Relaxed surfaces of Mn2Ga3 (P4/m)

Miller indices refer to the conventional cell with roughly a = 6.1 Å, c = 3.8 Å. A slab's termination, or an adsorbate's site, needn't be the most stable one. Unless it was free, the lattice is the bulk crystal's, which may come from another functional.

A (001) slab (24 Ga and 16 Mn atoms, net moment 1.7 μB), relaxed in r2SCAN with the first 20 atoms held:
40
Lattice="6.2018 0 0 0 6.2018 0 0 0 27.4032" pbc="T T F"
Ga 4.253 0.653 10.889
Ga 0.653 1.949 10.889
Ga 3.101 3.101 10.889
Ga 5.549 4.253 10.889
Ga 1.949 5.549 10.889
Ga 0 0 12.764
Mn 2.365 1.223 12.764
Mn 4.979 2.365 12.764
Mn 1.223 3.837 12.764
Mn 3.837 4.979 12.764
Ga 4.253 0.653 14.639
Ga 0.653 1.949 14.639
Ga 3.101 3.101 14.639
Ga 5.549 4.253 14.639
Ga 1.949 5.549 14.639
Ga 0 0 16.514
Mn 2.365 1.223 16.514
Mn 4.979 2.365 16.514
Mn 1.223 3.837 16.514
Mn 3.837 4.979 16.514
Ga 4.304 0.64 6.995
Ga 0.64 1.898 6.995
Ga 5.561 4.304 6.995
Ga 1.898 5.561 6.995
Ga 3.101 3.101 7.258
Ga 0 0 8.943
Mn 2.373 1.21 9.01
Mn 4.992 2.373 9.01
Mn 1.21 3.829 9.01
Mn 3.829 4.992 9.01
Ga 4.294 0.628 18.394
Ga 0.628 1.908 18.394
Ga 3.101 3.101 18.376
Ga 5.573 4.294 18.394
Ga 1.908 5.573 18.394
Mn 2.36 1.221 20.225
Mn 4.981 2.36 20.225
Mn 1.221 3.841 20.225
Mn 3.841 4.981 20.225
Ga 0 0 20.619
